Relaxed structures: Fm-3m RbH(100) on Pnma GeS(100)

6 cells of RbH(100) on 7 of GeS(100), with [01-1] along [02-1]; the film is strained by +4.7% and −0.3% in the plane and −0.3% along its normal. The learned potential PET-MAD placed the film on the substrate, for up to three pairs of terminations. DFT then relaxed up to 6 Å on each side of the interface, with the rest of the substrate held and the rest of the film rigid, and the same atoms of each slab alone.

The strained slab of Fm-3m RbH(100) alone (42 H and 42 Rb atoms), relaxed in r2SCAN+rVV10:
84
Lattice="-7.2042 4.4093 0 -3.6021 -13.2279 0 0 0 32" pbc="T T F"
Rb -3.19 -8.79 7.107
Rb -6.783 -6.582 7.091
Rb -4.386 -2.911 7.101
Rb -7.988 -0.708 7.097
Rb -1.978 0.766 7.108
Rb -5.588 2.962 7.099
H -6.198 -9.534 7.167
H -9.794 -7.326 7.162
H -3.794 -5.852 7.168
H -7.403 -3.656 7.159
H -1.387 -2.187 7.17
H -4.995 0.012 7.169
H -5.595 2.969 10.049
Rb -6.183 -9.511 10.078
H -3.183 -8.793 10.053
Rb -9.775 -7.321 10.071
H -6.781 -6.58 10.052
Rb -3.789 -5.85 10.077
Rb -7.374 -3.638 10.069
H -4.383 -2.914 10.054
Rb -1.379 -2.174 10.075
H -7.984 -0.711 10.057
Rb -4.993 0.037 10.075
H -1.981 0.776 10.055
H -6.177 -9.521 13.029
Rb -3.175 -8.786 13.029
H -9.779 -7.316 13.029
Rb -6.778 -6.581 13.029
H -3.776 -5.846 13.029
H -7.378 -3.641 13.029
Rb -4.376 -2.906 13.029
H -1.374 -2.172 13.029
Rb -7.978 -0.702 13.029
H -4.977 0.033 13.029
Rb -1.975 0.768 13.029
Rb -5.577 2.973 13.029
Rb -6.177 -9.521 16
H -3.175 -8.786 16
Rb -9.779 -7.316 16
H -6.778 -6.581 16
Rb -3.776 -5.846 16
Rb -7.378 -3.641 16
H -4.376 -2.906 16
Rb -1.374 -2.172 16
H -7.978 -0.702 16
Rb -4.977 0.033 16
H -1.975 0.768 16
H -5.577 2.973 16
H -6.177 -9.521 18.971
Rb -3.175 -8.786 18.971
H -9.779 -7.316 18.971
Rb -6.778 -6.581 18.971
H -3.776 -5.846 18.971
H -7.378 -3.641 18.971
Rb -4.376 -2.906 18.971
H -1.374 -2.172 18.971
Rb -7.978 -0.702 18.971
H -4.977 0.033 18.971
Rb -1.975 0.768 18.971
Rb -5.577 2.973 18.971
Rb -6.167 -9.512 21.939
Rb -9.77 -7.307 21.939
Rb -3.766 -5.838 21.939
Rb -7.368 -3.633 21.939
Rb -1.365 -2.163 21.939
Rb -4.967 0.041 21.939
H -3.18 -8.787 21.956
H -6.782 -6.582 21.956
H -4.38 -2.908 21.956
H -7.982 -0.703 21.956
H -1.979 0.767 21.956
H -5.581 2.972 21.956
H -6.185 -9.53 24.84
H -9.787 -7.325 24.84
H -3.784 -5.856 24.84
H -7.386 -3.651 24.84
H -1.382 -2.181 24.84
H -4.984 0.023 24.84
Rb -3.179 -8.788 24.909
Rb -6.781 -6.584 24.909
Rb -4.379 -2.909 24.909
Rb -7.981 -0.705 24.909
Rb -1.978 0.765 24.909
Rb -5.58 2.97 24.909
